Relaxed point defects in PtK3O4 (C2/m)

Each is one defect in a periodic cell, named by the atoms that it adds and removes. Nearby atoms may have rearranged, and its site needn't be the most stable one. Unless it was free, the lattice is the bulk crystal's, which may come from another functional.

One O vacancy (K24O31Pt8, net moment 2.8 μB), relaxed in r2SCAN:
63
Lattice="0 10.3084 0 -10.7686 -15.4626 -1.5194 23.4376 46.3878 14.5462" pbc="T T T"
Pt -5.405 -7.717 -0.75
Pt -5.413 -2.632 -0.717
K -3.504 5.088 -0.051
O -3.851 -2.558 0.351
O -6.596 1.802 0.495
O -4.042 2.543 0.562
O -6.416 -1.859 0.678
K -4.422 -0.094 1.301
O 1.373 5.121 1.27
O -1.271 5.195 1.268
O 0.606 10.318 1.436
K 1.784 12.86 1.593
K 1.47 7.701 2.06
K -1.969 2.831 2.282
K -2.514 7.109 2.616
K 3.285 10.505 3.264
K 2.894 15.368 3.501
K -0.852 10.071 4.109
O -0.181 7.457 4.254
O 2.12 12.596 4.318
O -0.518 12.697 4.591
K 5.062 18.173 4.554
O 2.18 8.61 4.685
O 5.09 20.752 5.119
O 7.375 24.81 5.102
K 4.648 13.006 5.172
O 4.924 15.619 5.222
O 7.351 19.43 5.591
Pt 6.449 15.497 6.393
K 9.733 20.512 6.416
Pt 6.341 20.682 6.555
K 2.973 20.676 6.927
Pt 11.716 28.347 7.286
Pt 11.704 33.472 7.296
O 5.375 21.992 7.471
O 5.554 16.564 7.647
O 7.934 25.641 7.598
K 7.979 28.275 7.858
O 7.561 20.56 8.013
O 10.438 32.6 8.393
K 7.663 23.14 8.504
O 13.183 28.538 8.451
O 10.533 28.671 8.725
K 13.803 31.139 8.74
O 12.833 33.676 8.808
K 9.791 25.93 9.442
K 9.346 30.737 9.919
K 14.891 33.652 10.665
K 14.615 38.525 10.798
K 11.081 33.522 10.946
O 14.19 41.271 11.44
K 10.798 28.35 11.525
O 14.008 36.001 11.585
O 11.367 36.099 11.591
K 17.033 41.315 11.585
O 11.158 31.003 12.077
O 19.032 43.011 12.417
O 16.673 38.727 12.492
O 19.219 39.455 12.537
Pt 12.87 30.956 12.682
O 16.456 43.662 12.779
Pt 12.707 36.066 12.943
K 16.233 36.105 12.921
